Relaxed crystal structures

AsSeS (C2/m), relaxed in r2SCAN+rVV10:
{"group": "C2/m", "cell": {"a": 10.626, "b": 3.781, "c": 8.668, "beta": 128.7}, "sites": [["As", "4i", 0.2349, 0, 0.1699], ["Se", "4i", 0.4345, 0, 0.1259], ["S", "4i", 0.1203, 0, 0.5642]]}

AgPS (Pnma), relaxed in r2SCAN+rVV10:
{"group": "Pnma", "cell": {"a": 11.948, "b": 3.511, "c": 5.844}, "sites": [["Ag", "4c", 0.1462, 0.25, 0.0909], ["P", "4c", 0.0011, 0.25, 0.3734], ["S", "4c", 0.3415, 0.25, 0.2654]]}

HgSH (P21/c), relaxed in r2SCAN+rVV10:
{"group": "P2_1/c", "cell": {"a": 6.305, "b": 6.478, "c": 6.401, "beta": 115.35}, "sites": [["Hg", "4e", 0.1491, 0.047, 0.4169], ["H", "4e", 0.2702, -0.0944, 0.049], ["S", "4e", 0.3656, 0.0753, 0.1766]]}

HgSH (P21/c), relaxed in r2SCAN+rVV10:
{"group": "P2_1/c", "cell": {"a": 6.492, "b": 6.589, "c": 5.991, "beta": 113.71}, "sites": [["Hg", "4e", 0.28, 0.0653, 0.246], ["S", "4e", -0.0254, 0.1145, 0.37], ["H", "4e", 0.4958, 0.0335, 0.1785]]}

ScSCl (Pmmn), relaxed in r2SCAN+rVV10:
{"group": "Pmmn", "origin": 2, "cell": {"a": 3.676, "b": 5.093, "c": 7.366}, "sites": [["Sc", "2a", 0.25, 0.25, 0.141], ["S", "2b", 0.25, 0.75, 0.1037], ["Cl", "2b", 0.25, 0.75, 0.629]]}
